Relaxed structures: Pm-3m SrZrO3(100) on Pm-3m BaSnO3(100)

1 cell of SrZrO3(100) on 1 of BaSnO3(100), with [001] along [010]; the film is strained by −0.4% and −0.4% in the plane and +0.4% along its normal. The learned potential PET-MAD placed the film on the substrate, for up to three pairs of terminations. DFT then relaxed up to 6 Å on each side of the interface, with the rest of the substrate held and the rest of the film rigid, and the same atoms of each slab alone.

The interface (5 Ba, 30 O, 5 Sn, 5 Sr and 5 Zr atoms), relaxed in r2SCAN+rVV10:
50
Lattice="4.1233 0 0 0 4.1233 0 0 0 53.76" pbc="T T F"
O 2.059 2.06 7.347
Ba 0.001 4.122 7.471
O 0 2.06 9.407
Sn 2.061 2.059 9.386
O 2.062 4.122 9.407
O 2.061 2.062 11.457
Ba 4.121 4.12 11.486
O 2.062 0 13.52
O 0 2.062 13.52
Sn 2.062 2.062 13.52
Ba 0 0 15.581
O 2.062 2.062 15.581
O 2.062 0 17.643
O 0 2.062 17.643
Sn 2.062 2.062 17.643
Ba 0 0 19.705
O 2.062 2.062 19.705
O 2.063 0 21.764
O 0.001 2.062 21.764
Sn 2.062 2.062 21.763
Ba 0 0 23.832
O 2.063 2.062 23.818
O 2.065 0 25.918
O 0.001 2.061 25.918
Sn 2.062 2.063 25.873
Sr 4.115 0.013 27.878
O 2.068 2.056 27.88
O 0.005 2.035 29.96
Zr 2.063 2.062 29.951
O 2.077 4.117 29.962
Sr 4.114 0.026 32.015
O 2.07 2.048 32.016
O 2.063 0.003 34.087
O 0.002 2.065 34.087
Zr 2.063 2.065 34.087
Sr 0.002 0.003 36.165
O 2.063 2.065 36.165
O 2.063 0.003 38.244
O 0.002 2.065 38.244
Zr 2.063 2.065 38.244
Sr 0.002 0.003 40.322
O 2.063 2.065 40.322
O 2.077 0.002 42.374
O 0.005 2.063 42.378
Zr 2.064 2.064 42.372
O 2.069 2.062 44.466
Sr 4.116 0 44.58
O 0.003 2.058 46.413
Zr 2.06 2.061 46.424
O 2.07 4.122 46.409

The strained slab of Pm-3m SrZrO3(100) alone (15 O, 5 Sr and 5 Zr atoms), relaxed in r2SCAN+rVV10:
25
Lattice="4.1233 0 0 0 4.1233 0 0 0 32" pbc="T T F"
O 2.298 2.069 6.728
Sr 3.923 0.001 6.995
O 2.099 0.007 8.799
O 0.017 2.075 8.834
Zr 2.035 2.066 8.759
O 2.147 2.068 10.87
Sr 4.038 4.121 10.92
O 2.067 0.002 12.935
O 0.005 2.064 12.935
Zr 2.067 2.064 12.935
Sr 0.005 0.002 15.014
O 2.067 2.064 15.014
O 2.067 0.002 17.092
O 0.005 2.064 17.092
Zr 2.067 2.064 17.092
Sr 0.005 0.002 19.171
O 2.067 2.064 19.171
O 2.081 0.002 21.223
O 0.009 2.062 21.227
Zr 2.067 2.064 21.221
O 2.072 2.061 23.315
Sr 4.12 4.123 23.428
O 0.007 2.057 25.262
Zr 2.064 2.061 25.272
O 2.073 4.121 25.258

The interface (5 Ba, 30 O, 5 Sn, 5 Sr and 5 Zr atoms), relaxed in r2SCAN+rVV10:
50
Lattice="4.1233 0 0 0 4.1233 0 0 0 53.76" pbc="T T F"
O 4.122 2.059 7.236
O 2.064 4.122 7.236
Sn 2.06 2.06 7.255
Ba 4.122 4.12 9.227
O 2.062 2.061 9.281
O 0.001 2.061 11.337
Sn 2.062 2.06 11.343
O 2.064 4.122 11.338
Ba 0 0 13.397
O 2.062 2.062 13.397
O 2.062 0 15.459
O 0 2.062 15.459
Sn 2.062 2.062 15.459
Ba 0 0 17.521
O 2.062 2.062 17.521
O 2.062 0 19.582
O 0 2.062 19.582
Sn 2.062 2.062 19.582
O 2.062 2.062 21.639
Ba 0 4.123 21.64
O 2.063 0 23.706
O 0.001 2.062 23.706
Sn 2.063 2.062 23.698
O 2.064 2.061 25.75
Ba 0 0.002 25.753
O 2.07 0 27.911
O 0.003 2.057 27.911
Zr 2.061 2.065 27.873
Sr 4.101 0.024 29.93
O 2.079 2.05 29.93
O 0.009 2.044 32.005
Zr 2.066 2.062 32.004
O 2.087 4.119 32.005
Sr 0.004 0.001 34.074
O 2.066 2.063 34.074
O 2.066 0.001 36.152
O 0.004 2.063 36.152
Zr 2.066 2.063 36.152
Sr 0.004 0.001 38.23
O 2.066 2.063 38.23
O 2.066 0.001 40.309
O 0.004 2.063 40.309
Zr 2.066 2.063 40.309
Sr 0.004 4.122 42.308
O 2.065 2.061 42.367
O 0.001 2.055 44.444
O 2.062 4.121 44.445
Zr 2.065 2.062 44.501
Sr 0.017 0.012 46.229
O 2.045 2.045 46.532

The strained slab of Pm-3m SrZrO3(100) alone (15 O, 5 Sr and 5 Zr atoms), relaxed in r2SCAN+rVV10:
25
Lattice="4.1233 0 0 0 4.1233 0 0 0 32" pbc="T T F"
O 2.072 0.001 6.732
O 0.006 2.06 6.731
Zr 2.065 2.064 6.72
Sr 0.002 0.004 8.563
O 2.069 2.062 8.677
O 2.069 0.003 10.77
O 0.005 2.061 10.767
Zr 2.065 2.065 10.771
Sr 0.005 0.005 12.822
O 2.066 2.066 12.822
O 2.066 0.005 14.901
O 0.005 2.066 14.901
Zr 2.066 2.066 14.901
Sr 0.005 0.005 16.979
O 2.066 2.066 16.979
O 2.066 0.005 19.057
O 0.005 2.066 19.057
Zr 2.066 2.066 19.057
Sr 0.004 0.003 21.057
O 2.066 2.065 21.116
O 2.062 0.002 23.194
O 0.002 2.059 23.193
Zr 2.066 2.065 23.25
Sr 0.018 0.016 24.977
O 2.046 2.049 25.28

The interface (5 Ba, 30 O, 5 Sn, 5 Sr and 5 Zr atoms), relaxed in r2SCAN+rVV10:
50
Lattice="4.1233 0 0 0 4.1233 0 0 0 53.76" pbc="T T F"
O 2.059 2.06 7.068
Ba 0.001 4.122 7.192
O 0 2.06 9.128
Sn 2.061 2.059 9.107
O 2.062 4.122 9.129
O 2.061 2.062 11.178
Ba 4.121 4.12 11.207
O 2.062 0 13.241
O 0 2.062 13.241
Sn 2.062 2.062 13.241
Ba 0 0 15.303
O 2.062 2.062 15.303
O 2.062 0 17.364
O 0 2.062 17.364
Sn 2.062 2.062 17.364
Ba 0 0 19.426
O 2.062 2.062 19.426
O 0 2.062 21.463
Sn 2.062 2.061 21.482
O 2.062 4.123 21.506
O 2.062 2.061 23.541
Ba 0 4.122 23.564
O 0.002 2.062 25.39
Sn 2.062 2.061 25.581
O 2.063 4.121 25.859
O 2.066 2.075 27.703
Zr 2.069 0.01 28.066
O 0.006 0.105 28.435
Sr 0.006 2.175 30.108
O 2.068 3.811 30.098
O 2.072 1.908 32.159
O 0.008 3.922 32.223
Zr 2.069 4.004 32.181
Sr 0.007 1.92 34.244
O 2.068 3.982 34.244
O 2.068 1.92 36.323
O 0.007 3.982 36.323
Zr 2.068 3.982 36.323
Sr 0.007 1.92 38.401
O 2.068 3.982 38.401
O 2.068 1.92 40.479
O 0.007 3.982 40.479
Zr 2.068 3.982 40.479
Sr 0.006 1.918 42.479
O 2.068 3.981 42.538
O 2.064 1.917 44.616
O 0.004 3.975 44.615
Zr 2.068 3.981 44.672
Sr 0.02 1.932 46.4
O 2.048 3.965 46.702
